Relaxed structures: amorphous Sb27Ge16Te43Se14

A learned potential made each cell by melting and quenching, and DFT then relaxed it at 0 K.

A cell of the glass, with its volume free (Ge16Sb26Se14Te42), relaxed in r2SCAN+rVV10:
98
Lattice="14.7519 0 0 0 14.7519 0 0 0 14.7519" pbc="T T T"
Te 3.64 0.5 0.216
Te 7.722 7.925 0.503
Ge 5.185 7.431 0.61
Se 4.225 9.616 0.68
Se 13.327 4.632 0.761
Ge 5.968 14.438 1.312
Ge 11.239 1.626 1.465
Te 7.633 3.872 1.596
Sb 10.593 4.274 1.575
Te 11.052 8.137 1.633
Sb 0.968 5.506 1.746
Ge 6.475 10.498 1.733
Te 9.25 0.041 1.793
Ge 2.536 11.972 2.036
Sb 4.28 3.67 2.516
Sb 13.69 9.285 2.595
Te 3.922 6.476 2.732
Ge 3.001 0.583 3.11
Te 5.002 12.648 3.15
Sb 11.461 12.667 3.213
Te 0.832 13.81 3.242
Sb 7.253 1.7 3.575
Te 12.8 1.808 3.588
Te 1.759 3.039 3.628
Te 2.049 9.862 3.675
Te 8.739 12.044 3.712
Te 6.476 8.662 3.949
Te 10.424 6.737 4.022
Te 14.12 6.953 4.064
Sb 7.74 5.503 4.178
Se 5.451 3.411 4.841
Te 12.424 10.517 4.827
Te 9.232 3.164 5.219
Sb 8.73 9.684 5.285
Ge 4.324 10.581 5.279
Sb 11.354 14.725 5.271
Ge 0.626 11.756 5.38
Ge 1.596 7.795 5.79
Sb 0.112 1.215 6.312
Sb 13.531 4.875 6.354
Te 6.518 0.21 6.496
Te 2.975 12.553 6.716
Te 13.42 13.63 6.945
Te 4.258 8.354 7.015
Te 6.945 11.016 7.245
Ge 7.554 2.541 7.287
Te 7.957 6.404 7.279
Te 0.11 9.533 7.375
Sb 8.715 13.252 7.382
Te 1.368 5.496 7.463
Se 12.171 6.763 7.534
Te 12.948 2.624 8.03
Te 2.251 1.204 8.067
Ge 6.091 4.59 8.226
Te 11.078 10.749 8.354
Se 9.429 1.805 8.664
Sb 10.307 5.375 8.73
Sb 2.605 10.494 8.672
Ge 0.137 7.324 9.247
Ge 4.239 6.95 9.393
Sb 8.716 9.167 9.415
Ge 0.648 2.821 9.598
Se 8.411 13.189 9.989
Se 5.761 1.212 10.056
Te 0.634 12.304 10.168
Te 4.798 12.349 10.208
Ge 8.103 0.737 10.311
Se 7.231 4.62 10.476
Se 2.25 8.005 10.483
Te 3.211 3.895 10.606
Se 10.102 7.155 10.602
Te 5.96 8.677 10.809
Ge 11.412 11.078 10.889
Sb 2.702 14.101 11.042
Se 14.582 1.053 11.156
Te 13.202 9.145 11.437
Te 14.038 5.193 11.462
Se 12.138 13.263 11.459
Sb 10.98 3.261 11.678
Sb 5.628 3.068 11.867
Te 9.189 10.28 12.035
Sb 0.756 10.432 12.395
Sb 7.298 6.82 12.487
Sb 2.023 5.701 12.608
Te 8.975 1.462 12.678
Sb 4.961 11.254 12.907
Sb 13.633 2.656 12.962
Se 4.949 5.898 13.537
Te 10.138 5.126 13.607
Sb 10.62 13.504 13.601
Sb 2.685 12.89 13.762
Sb 12.91 6.748 13.976
Te 6.972 12.873 14.106
Te 2.038 3.624 14.49
Te 14.389 11.924 14.531
Se 12.528 0.365 14.562
Te 0.754 7.851 14.743
Te 11.745 11.015 14.735

A cell of the glass, with its volume free (Ge16Sb28Se14Te44), relaxed in r2SCAN+rVV10:
102
Lattice="14.9803 0 0 0 14.9803 0 0 0 14.9803" pbc="T T T"
Te 3.049 13.07 0.11
Sb 9.209 10.817 0.163
Sb 9.588 2.675 0.279
Ge 5.709 5.988 0.404
Te 13.551 4.946 0.702
Se 11.898 1.559 0.883
Sb 14.574 7.657 1.116
Te 6.885 12.184 1.062
Sb 11.479 12.389 1.203
Ge 7.916 14.54 1.535
Te 4.334 0.949 1.552
Te 9.924 6.375 1.629
Te 6.195 8.357 1.704
Sb 3.273 3.861 1.92
Te 0.056 0.66 2.033
Ge 11.123 8.844 2.116
Se 0.171 11.651 2.053
Ge 1.676 13.567 2.4
Sb 6.807 1.992 2.52
Te 2.14 6.527 2.596
Te 10.052 14.013 3.021
Sb 12.108 5.154 3.281
Se 3.717 10.545 3.304
Ge 1.45 2.424 3.393
Te 13.324 7.967 3.664
Te 10.274 2.65 3.814
Te 5.248 4.379 3.854
Sb 9.256 11.154 3.878
Sb 3.97 14.228 3.94
Sb 4.654 8.248 4.097
Te 14.555 3.691 4.758
Te 6.782 0.467 4.911
Te 8.91 8.334 4.905
Se 11.561 11.262 5.125
Sb 8.796 4.566 5.221
Sb 0.966 6.214 5.23
Te 2.54 1.144 5.425
Ge 2.663 11.043 5.383
Se 0.472 12.084 5.413
Te 7.114 11.907 5.593
Ge 6.613 9.342 5.727
Te 11.188 5.506 6.426
Te 13.436 0.345 6.49
Sb 5.481 2.367 6.603
Te 2.393 8.782 6.609
Ge 11.046 1.861 6.813
Te 3.152 5.119 6.812
Te 3.919 12.769 6.908
Ge 14.869 9.879 7.063
Sb 12.032 12.899 7.198
Te 9.609 14.467 7.238
Ge 9.544 7.387 7.422
Ge 1.248 13.446 7.452
Te 8.218 3.08 7.576
Te 14.541 6.965 8.098
Sb 11.542 9.119 8.165
Sb 6.971 6.01 8.303
Te 6.243 8.885 8.339
Te 5.028 0.367 8.539
Se 9.837 11.01 8.678
Sb 1.9 5.688 9.317
Te 0.64 11.322 9.304
Se 0.485 3.338 9.397
Sb 3.418 10.496 9.38
Sb 13.82 0.685 9.528
Te 11.403 2.21 9.666
Te 6.956 12.608 9.679
Sb 9.871 14.763 10.138
Sb 12.798 6.01 10.23
Te 9.024 6.383 10.174
Ge 3.568 1.915 10.429
Te 5.063 4.952 10.376
Te 12.421 13.315 10.359
Se 7.685 1.855 10.643
Se 2.663 8.314 10.64
Sb 8.352 10.29 10.692
Te 12.007 8.62 10.905
Te 2.113 14.601 10.852
Sb 5.129 7.669 11.652
Ge 5.673 1.294 11.794
Ge 0.411 3.471 11.785
Sb 3.463 11.958 12.006
Sb 7.744 4.452 12.079
Te 5.974 13.436 12.142
Te 14.722 5.973 12.268
Se 13.906 1.663 12.427
Te 9.885 11.82 12.592
Te 10.568 3.95 12.966
Te 2.587 3.139 13.109
Se 5.157 10.134 13.204
Sb 1.07 0.32 13.439
Se 14.387 13.071 13.401
Se 1.217 9.738 13.52
Te 7.534 6.949 13.648
Se 3.674 6.753 13.761
Te 8.835 0.2 14.042
Te 6.124 2.726 14.038
Sb 11.653 14.526 14.169
Ge 11.48 6.266 14.327
Ge 0.837 11.746 14.744
Te 12.463 9.221 14.778
Sb 3.466 9.133 14.932

A cell of the glass, with its volume free (Ge16Sb26Se14Te42), relaxed in r2SCAN+rVV10:
98
Lattice="14.7371 0 0 0 14.7371 0 0 0 14.7371" pbc="T T T"
Se 11.222 4.944 0.02
Sb 1.238 0.464 0.233
Sb 9.022 3.619 0.309
Ge 12.418 13.412 0.47
Sb 5.885 6.567 0.605
Te 4.659 4.045 0.683
Se 14.723 2.778 0.815
Ge 1.935 8.513 1.415
Sb 4.921 13.463 1.454
Te 11.123 0.904 1.717
Te 7.552 14.603 1.69
Te 7.625 9.813 2.112
Te 0.352 6.431 2.23
Te 14.711 13.574 2.184
Te 3.451 1.011 2.332
Te 7.998 5.802 2.394
Se 11.454 8.105 2.6
Te 4.225 7.532 2.797
Sb 6.7 3.312 2.982
Te 11.462 11.775 3.291
Sb 13.618 1.466 3.383
Sb 2.987 5.026 3.455
Te 3.829 11.358 3.702
Sb 10.145 14.191 4.019
Te 12.338 4.226 4.066
Sb 9.798 9.594 4.078
Te 0.141 10.065 4.137
Ge 6.25 10.458 4.264
Sb 13.236 7.669 4.436
Se 8.615 2.348 4.694
Sb 2.194 14.308 4.838
Te 5.123 4.076 5.185
Te 1.289 2.282 5.335
Ge 10.165 3.946 5.439
Te 12.477 0.128 5.644
Sb 2.394 9.357 5.653
Te 7.885 11.877 5.737
Se 9.286 6.152 5.791
Te 1.855 6.403 5.78
Se 5.984 8.638 5.813
Sb 4.964 14.202 5.756
Te 11.544 8.826 6.6
Sb 12.763 11.351 6.616
Sb 13.428 2.925 6.929
Te 0.806 13.372 7.328
Sb 4.343 6.254 7.523
Se 10.68 2.928 7.611
Te 5.135 1.523 7.714
Ge 6.645 10.195 7.671
Te 4.544 12.202 7.715
Te 13.593 5.689 8.103
Te 10.449 12.199 8.056
Ge 9.07 6.089 8.182
Ge 1.805 1.034 8.372
Te 1.206 9.2 8.414
Te 6.906 4.752 8.692
Ge 11.211 4.983 8.836
Te 2.708 4.484 8.993
Ge 13.671 10.385 8.988
Te 8.473 0.3 9.142
Te 8.783 8.489 9.134
Ge 2.214 12.183 9.34
Te 14.031 1.514 9.436
Te 4.397 8.487 9.599
Sb 5.2 14.553 9.934
Sb 10.967 14.099 10.11
Te 12.458 8.385 10.401
Se 2.556 14.564 10.522
Sb 8.238 2.772 10.763
Sb 6.683 7.41 10.783
Se 14.216 11.984 10.76
Te 7.64 11.711 10.938
Se 11.284 4.014 11.007
Sb 14.292 3.839 11.306
Ge 3.97 4.605 11.351
Sb 0.672 7.902 11.508
Te 5.583 2.228 11.649
Ge 10.094 12.119 11.758
Ge 11.226 9.929 12.24
Se 2.068 3.315 12.447
Ge 7.215 9.573 12.412
Sb 3.868 11.746 12.388
Ge 0.001 10.37 12.504
Ge 10.524 6.029 12.583
Te 7.864 5.118 12.937
Te 9.678 1.408 12.953
Se 13.656 14.59 13.233
Te 13.891 6.327 13.307
Te 2.939 7.583 13.542
Te 4.295 14.29 13.521
Sb 12.926 2.36 13.623
Te 9.385 8.74 13.702
Sb 7.805 14.087 13.652
Se 12.852 10.296 13.973
Te 1.639 11.582 14.102
Se 9.826 12.513 14.135
Te 5.541 10.434 14.279
Sb 1.62 5.181 14.451

A cell of the glass, with its volume free (Ge16Sb28Se14Te44), relaxed in r2SCAN+rVV10:
102
Lattice="14.8926 0 0 0 14.8926 0 0 0 14.8926" pbc="T T T"
Te 9.635 3.159 0.025
Te 14.488 8.135 0.037
Te 0.6 1.664 0.287
Te 4.853 2.051 0.479
Te 5.01 11.628 0.582
Se 6.482 5.38 0.712
Sb 11.122 8.998 0.709
Ge 5.635 7.748 0.817
Te 11.963 13.875 0.958
Sb 8.554 10.376 1.276
Sb 9.017 5.495 1.554
Te 7.877 14.794 1.579
Sb 0.488 4.374 1.681
Se 0.615 12.846 1.952
Se 2.612 9.328 2.118
Sb 3.029 1.111 2.492
Sb 14.845 7.256 2.638
Sb 10.084 1.612 2.689
Ge 5.454 13.644 2.824
Te 7.381 8.466 2.911
Te 12.993 2.92 3.12
Se 12.631 10.899 3.069
Te 12.112 6.918 3.284
Ge 1.523 11.099 3.288
Ge 13.419 13.25 3.359
Sb 9.338 12.147 3.472
Ge 5.2 10.348 3.753
Te 3.885 5.446 3.893
Te 8.546 3.524 4.001
Sb 1.942 3.382 4.053
Se 3.385 12.292 4.331
Te 5.375 1.198 4.356
Se 6.834 12.259 4.442
Sb 14.34 9.985 4.796
Ge 12.586 4.864 4.852
Te 1.578 14.498 5.133
Te 10.832 0.144 5.317
Te 9.94 10.31 5.595
Sb 2.082 7.344 6.044
Te 7.382 6.732 6.147
Te 14.197 12.404 6.245
Sb 8.201 0.062 6.31
Ge 3.806 0.332 6.326
Sb 5.31 4.773 6.29
Te 0.011 5.106 6.26
Te 4.688 9.266 6.261
Te 14.495 1.234 6.369
Sb 10.432 4.947 6.614
Ge 7.678 10.834 7.13
Sb 11.401 12.512 7.232
Te 11.3 7.506 7.274
Sb 2.892 11.13 7.505
Te 5.03 13.265 7.585
Te 3.366 2.481 7.717
Te 8.174 2.48 7.814
Te 0.671 8.879 8.094
Te 3.456 6.051 8.157
Te 8.634 13.073 8.428
Te 12.202 3.713 8.634
Sb 6.59 7.803 8.729
Sb 0.796 1.875 8.833
Sb 13.525 6.385 8.909
Te 12.064 0.042 9.103
Se 8.426 9.527 9.13
Te 11.987 10.591 9.403
Se 1.598 14.392 9.471
Sb 5.732 0.084 10.056
Sb 5.873 4.12 10.143
Te 8.174 5.801 10.102
Sb 9.146 1.275 10.244
Te 3.826 10.778 10.179
Sb 14.568 11.516 10.16
Sb 2.147 8.481 10.793
Sb 10.494 3.793 10.942
Te 0.739 5.403 11.036
Ge 3.195 0.17 11.166
Sb 11.241 13.279 11.191
Te 11.935 6.912 11.349
Te 6.71 12.807 11.546
Se 2.773 2.496 11.68
Se 14.858 9.579 11.829
Te 6.894 2.243 12.012
Te 4.61 5.832 11.992
Se 12.713 2.754 12.078
Te 13.872 13.439 12.302
Ge 13.493 5.093 12.389
Se 10.282 0.281 12.892
Ge 4.861 10.275 13.021
Ge 7.094 5.98 13.083
Te 2.736 13.571 13.22
Te 11.22 10.636 13.32
Se 3.129 8.57 13.504
Te 7.071 8.74 13.479
Sb 5.462 13.964 13.911
Te 9.97 6.968 14.035
Ge 2.703 2.77 14.084
Sb 9.503 13.236 14.53
Ge 13.402 11.822 14.553
Ge 12.393 2.686 14.707
Se 13.136 5.067 14.75
Te 2.433 5.299 14.655
Ge 1.534 10.089 14.794

A cell of the glass, with its volume free (Ge16Sb26Se14Te42), relaxed in r2SCAN+rVV10:
98
Lattice="14.6889 0 0 0 14.6889 0 0 0 14.6889" pbc="T T T"
Te 13.476 4.706 0.391
Te 7.405 6.492 0.755
Ge 9.826 7.597 0.937
Se 9.808 9.972 0.899
Te 8.111 13.569 0.972
Ge 1.366 7.317 1.492
Ge 10.734 0.145 1.584
Te 2.119 3.207 1.647
Te 5.876 10.202 1.562
Te 6.144 2.844 1.691
Te 4.111 13.984 1.724
Te 13.451 1.285 1.835
Sb 12.874 10.775 1.842
Te 0.648 12.156 2.013
Ge 8.618 4.106 2.458
Te 11.155 6.139 2.683
Ge 0.922 5.235 2.833
Sb 8.383 11.249 2.775
Se 2.656 8.623 2.982
Sb 6.172 7.803 3.096
Sb 6.901 0.482 3.181
Se 13.429 8.782 3.527
Sb 4.305 11.804 3.566
Ge 14.316 14.234 3.774
Te 9.438 1.658 3.892
Te 11.347 12.146 3.938
Te 2.046 1 4.093
Se 8.211 8.845 4.384
Te 13.673 4.903 4.503
Se 7.559 5.155 4.544
Te 2.92 5.267 4.639
Sb 0.851 9.707 4.664
Se 6.461 12.471 4.844
Se 5.35 2.364 5.179
Ge 9.76 6.494 5.231
Te 12.732 1.547 5.469
Sb 1.159 3.399 5.873
Te 2.95 13.653 5.859
Te 4.243 9.22 6.068
Sb 7.892 2.985 6.185
Ge 11.775 10.602 6.159
Ge 12.067 8.065 6.34
Sb 6.933 10.164 6.439
Sb 11.13 14.105 6.577
Te 10.656 4.349 6.82
Sb 0.083 7.791 6.753
Sb 4.842 6.587 7.008
Sb 4.774 0.858 7.181
Se 9.669 11.211 7.196
Te 13.409 12.458 7.292
Te 7.436 0.03 7.629
Se 7.965 7.887 7.669
Ge 13.217 1.861 8.009
Se 2.958 3.713 8.145
Te 0.768 0.554 8.615
Te 6.685 4.282 8.561
Sb 2.429 6.297 8.598
Se 13.808 4.035 8.743
Te 0.738 9.78 8.683
Te 10.964 0.954 9.033
Te 11.565 8.002 9.018
Sb 9.349 5.563 9.1
Ge 9.384 9.626 9.181
Ge 6.101 7.317 9.399
Te 4.912 9.701 9.872
Sb 1.205 2.973 10.012
Te 4.37 13.094 10.058
Sb 7.278 1.7 10.22
Sb 7.103 12.202 10.241
Sb 13.29 13.607 10.344
Sb 4.324 1.159 10.563
Te 11.317 11.497 10.746
Sb 13.582 9.796 10.9
Te 3.909 5.917 10.984
Te 10.356 3.964 11.197
Se 7.789 7.243 11.268
Te 14.682 6.233 11.458
Te 0.559 12.118 11.708
Se 8.098 14.251 11.659
Ge 2.216 7.736 12.21
Te 13.584 1.475 12.318
Ge 10.923 0.674 12.519
Te 6.354 3.725 12.454
Ge 8.538 5.333 12.733
Sb 5.149 9.289 12.675
Te 7.455 10.915 12.775
Te 10.883 7.635 13.153
Te 3.664 0.845 13.299
Se 3.392 11.049 13.497
Ge 13.304 6.843 13.61
Sb 1.167 3.995 13.706
Sb 5.079 13.031 13.851
Sb 7.308 1.608 14.105
Te 11.669 13.136 14.18
Te 3.01 6.227 14.395
Sb 14.331 14.168 14.429
Te 10.1 2.364 14.618
Te 0.007 8.892 14.575

A cell of the glass, with its volume free (Ge16Sb28Se14Te44), relaxed in r2SCAN+rVV10:
102
Lattice="15.0498 0 0 0 15.0498 0 0 0 15.0498" pbc="T T T"
Ge 13.266 1.141 0.038
Se 3.373 1.301 0.045
Se 8.902 14.326 0.043
Sb 6.455 0.112 0.104
Sb 10.1 7.908 0.069
Te 1.338 13.644 0.072
Ge 6.672 10.503 0.162
Ge 4.464 3.381 0.441
Te 0.078 7.004 0.506
Ge 10.378 11.585 0.773
Te 14.579 3.146 1.219
Te 10.689 5.425 1.362
Sb 2.367 9.727 1.366
Sb 13.719 13.754 1.369
Se 11.761 9.498 1.614
Te 4.286 11.764 1.945
Te 10.405 1.787 2.42
Te 8.041 9.655 2.356
Ge 3.658 0.994 2.473
Ge 2.046 14.141 2.549
Te 0.12 10.909 2.787
Te 6.096 0.119 2.91
Ge 0.837 5.944 2.89
Te 3.759 3.618 2.959
Se 7.445 5.349 2.955
Se 11.387 12.989 2.968
Sb 9.171 14.362 3.036
Te 2.769 7.835 3.396
Te 14.943 0.424 3.494
Ge 12.502 4.243 3.818
Ge 9.372 6.735 3.862
Sb 5.603 10.179 3.926
Te 13.533 6.774 4.21
Sb 8.451 2.853 4.327
Sb 1.359 12.818 4.754
Sb 5.773 5.84 4.936
Ge 13.11 11.437 4.954
Ge 11.825 0.178 5.148
Te 10.809 10.042 5.162
Te 7.028 12.163 5.327
Te 10.331 4.628 5.547
Se 3.242 11.083 5.636
Te 3.377 0.117 5.725
Te 9.139 0.306 5.875
Ge 13.545 3.601 6.11
Te 7.685 7.499 6.343
Se 0.897 2.989 6.445
Te 14.978 10.092 6.501
Te 6.164 3.606 6.611
Sb 4.691 12.891 6.788
Te 12.596 13.225 7.014
Sb 14.996 0.519 7.079
Sb 14.058 7.198 7.113
Se 12.559 1.616 7.187
Te 11.278 8.859 7.596
Te 1.837 6.347 7.712
Se 13.087 4.881 8.112
Sb 9.906 12.828 8.051
Sb 8.112 5.282 8.273
Te 6.299 0.745 8.794
Ge 0.625 4.124 8.828
Te 4.642 9.426 8.763
Sb 13.389 10.474 8.819
Sb 3.355 0.749 9.169
Sb 7.388 9.679 9.163
Ge 1.55 8.632 9.332
Se 9.926 14.983 9.451
Te 0.318 0.462 9.817
Te 5.886 6.073 9.823
Sb 4.045 12.037 9.93
Te 6.994 12.344 9.905
Te 3.333 3.485 9.964
Se 14.181 8.216 9.982
Te 9.824 7.106 10.159
Te 10.577 11.277 10.402
Se 1.138 11.66 10.53
Te 8.798 3.086 10.84
Ge 7.277 7.863 11.252
Sb 13.067 2.125 11.502
Sb 6.402 0.662 11.591
Sb 10.581 13.767 11.741
Te 3.737 14.773 11.817
Te 14.702 4.562 11.854
Te 2.232 7.78 11.917
Sb 6.265 3.622 12.063
Sb 10.119 5.217 12.221
Ge 4.842 8.64 12.228
Sb 1.928 2.956 12.442
Se 4.33 11.098 12.519
Sb 1.652 10.561 12.708
Sb 7.954 12.968 12.822
Se 14.524 0.65 13.044
Te 12.119 8.001 13.052
Te 8.873 10.338 13.487
Te 7.79 6.29 13.56
Te 11.229 2.147 13.766
Te 3.438 5.062 13.783
Te 12.416 12.313 14
Sb 13.19 5.074 14.723
Te 5.219 8.17 14.824
Sb 13.596 9.717 14.822
Te 7.081 2.961 14.973
